Relaxed crystal structures

RbYSe2 (R-3m), relaxed in r2SCAN:
{"group": "R-3m", "cell": {"a": 4.225, "c": 23.842}, "sites": [["Rb", "3a", 0, 0, 0], ["Y", "3b", 0, 0, 0.5], ["Se", "6c", 0, 0, 0.232]]}

RbY2CuS4 (Cmcm), relaxed in r2SCAN:
{"group": "Cmcm", "cell": {"a": 3.974, "b": 13.707, "c": 13.749}, "sites": [["Rb", "4c", 0, 0.1069, 0.25], ["Y", "8f", 0, 0.3656, 0.0618], ["Cu", "4c", 0, 0.8342, 0.25], ["S", "8f", 0, 0.2601, 0.6092], ["S", "4c", 0, 0.4237, 0.25], ["S", "4a", 0, 0, 0]]}

YBeSiN3 (Cc), relaxed in r2SCAN:
{"group": "Cc", "cell": {"a": 10.918, "b": 5.225, "c": 4.793, "beta": 89.72}, "sites": [["Y", "4a", 0, 0.2686, 0.499], ["Si", "4a", 0.1908, 0.1686, 0.0469], ["Be", "4a", 0.7861, 0.1342, 0.0682], ["N", "4a", 0.2076, 0.1395, 0.4099], ["N", "4a", 0.8031, 0.1411, 0.4076], ["N", "4a", 0.039, 0.271, 0.9946]]}

Cs4La3YSe8 (R-3m), relaxed in r2SCAN:
{"group": "R-3m", "cell": {"a": 8.851, "c": 25.121}, "sites": [["Cs", "3a", 0, 0, 0], ["Cs", "9e", 0.5, 0, 0], ["Y", "3b", 0, 0, 0.5], ["La", "9d", 0.5, 0, 0.5], ["Se", "6c", 0, 0, 0.231], ["Se", "18h", 0.4947, 0.5053, 0.2296]]}

Rb4YSc3S8 (R-3m), relaxed in r2SCAN:
{"group": "R-3m", "cell": {"a": 7.813, "c": 22.823}, "sites": [["Rb", "3a", 0, 0, 0], ["Rb", "9e", 0.5, 0, 0], ["Y", "3b", 0, 0, 0.5], ["Sc", "9d", 0.5, 0, 0.5], ["S", "6c", 0, 0, 0.2274], ["S", "18h", 0.5056, 0.4944, 0.2288]]}

CsYSeS (P21/m), relaxed in r2SCAN:
{"group": "P2_1/m", "cell": {"a": 7.219, "b": 4.165, "c": 8.556, "beta": 106.37}, "sites": [["Cs", "2e", 0.7638, 0.25, 0.5055], ["Y", "2e", 0.242, 0.25, -0.0006], ["S", "2e", 0.9742, 0.25, 0.1755], ["Se", "2e", 0.5183, 0.25, 0.8088]]}

RbLuSe2 (R-3m), no spin, relaxed in r2SCAN:
{"group": "R-3m", "cell": {"a": 4.148, "c": 23.814}, "sites": [["Rb", "3a", 0, 0, 0], ["Lu", "3b", 0, 0, 0.5], ["Se", "6c", 0, 0, 0.2309]]}

RbYSe2 (P63/mmc), no spin, relaxed in r2SCAN:
{"group": "P6_3/mmc", "cell": {"a": 4.221, "c": 15.919}, "sites": [["Rb", "2c", "1/3", "2/3", 0.25], ["Y", "2a", 0, 0, 0], ["Se", "4f", "1/3", "2/3", 0.598]]}

Rb3Y3Se4S2 (Cmcm), relaxed in r2SCAN:
{"group": "Cmcm", "cell": {"a": 12.5, "b": 7.212, "c": 15.723}, "sites": [["Rb", "4c", 0, 0.6512, 0.25], ["Rb", "8g", 0.3414, 0.6748, 0.25], ["Y", "4a", 0, 0, 0], ["Y", "8e", 0.3382, 0, 0], ["S", "8f", 0, 0.3314, 0.0914], ["Se", "16h", 0.3323, 0.3344, 0.1005]]}
